Relaxed structures: Si0.5625Ge0.4375/Ge on Si0.5625Ge0.4375(001)

Each layer is strained to the substrate's lattice, and an alloy is one quasirandom cell.

A superlattice of the two layers (Ge67Si29), relaxed in r2SCAN:
96
Lattice="7.8164 0 0 0 7.8164 0 0 0 33.7673" pbc="T T T"
Si 7.813 0.001 0.711
Ge 0.021 3.905 0.706
Ge 3.888 3.912 0.715
Si 3.911 7.812 0.719
Si 1.95 7.794 2.041
Si 5.866 0.004 2.061
Si 1.95 3.928 2.102
Ge 5.867 3.9 2.136
Ge 1.954 1.936 3.442
Si 1.93 5.879 3.422
Si 5.886 5.909 3.442
Si 5.863 1.903 3.474
Si 3.925 1.912 4.82
Si 7.801 1.914 4.818
Si 0.001 5.902 4.787
Ge 3.907 5.901 4.796
Ge 7.807 3.915 6.146
Si 3.888 0.021 6.206
Ge 3.918 3.883 6.178
Si 0.021 7.809 6.176
Si 1.947 7.798 7.536
Ge 5.871 0.004 7.566
Ge 1.946 3.926 7.593
Ge 5.872 3.903 7.625
Si 1.953 5.908 8.933
Ge 1.923 1.905 8.963
Si 5.891 1.934 8.992
Si 5.863 5.88 8.962
Ge 0.003 5.906 10.329
Ge 3.904 5.907 10.33
Ge 3.927 1.914 10.363
Si 7.798 1.914 10.36
Ge 0.023 3.887 11.711
Ge 3.884 3.919 11.743
Si 7.809 0.021 11.753
Si 3.914 7.809 11.781
Si 5.87 0.002 13.118
Si 1.943 3.926 13.123
Ge 5.872 3.908 13.148
Si 1.945 7.801 13.088
Ge 1.953 1.947 14.483
Si 5.863 1.923 14.503
Si 1.921 5.872 14.45
Si 5.893 5.895 14.483
Si 0.005 5.873 15.83
Ge 3.901 5.873 15.818
Si 3.929 1.946 15.851
Si 7.795 1.945 15.851
Ge 3.912 3.889 17.235
Ge 7.812 3.913 17.214
Ge 0.002 7.814 17.235
Ge 3.906 0.022 17.256
Ge 1.949 0.005 18.686
Ge 1.949 3.904 18.665
Ge 5.867 3.912 18.674
Ge 5.867 7.814 18.682
Ge 1.948 1.959 20.118
Ge 5.868 1.956 20.114
Ge 1.954 5.858 20.109
Ge 5.863 5.861 20.118
Ge 3.909 1.956 21.55
Ge 7.815 1.956 21.56
Ge 0.002 5.861 21.554
Ge 3.906 5.861 21.552
Ge 3.907 0.001 22.99
Ge 0 3.91 22.996
Ge 3.908 3.908 22.992
Ge 0.001 7.815 22.994
Ge 1.955 0 24.434
Ge 5.862 -0.001 24.433
Ge 1.955 3.909 24.432
Ge 5.862 3.909 24.431
Ge 1.954 1.956 25.872
Ge 5.862 1.956 25.87
Ge 1.955 5.861 25.873
Ge 5.862 5.86 25.871
Ge 0 1.957 27.311
Ge 3.908 1.957 27.31
Ge -0.001 5.859 27.312
Ge 3.909 5.859 27.311
Ge 3.91 0 28.742
Ge 7.815 0.001 28.744
Ge 0.001 3.907 28.758
Ge 3.907 3.908 28.757
Ge 5.861 0.002 30.182
Ge 1.955 3.909 30.202
Ge 5.861 3.906 30.198
Ge 1.955 7.815 30.175
Ge 1.957 1.941 31.624
Ge 5.859 1.947 31.633
Ge 1.954 5.875 31.628
Ge 5.862 5.869 31.625
Ge 0.004 1.923 33.063
Ge 3.904 1.925 33.076
Ge 3.911 5.891 33.067
Ge 7.814 5.891 33.067
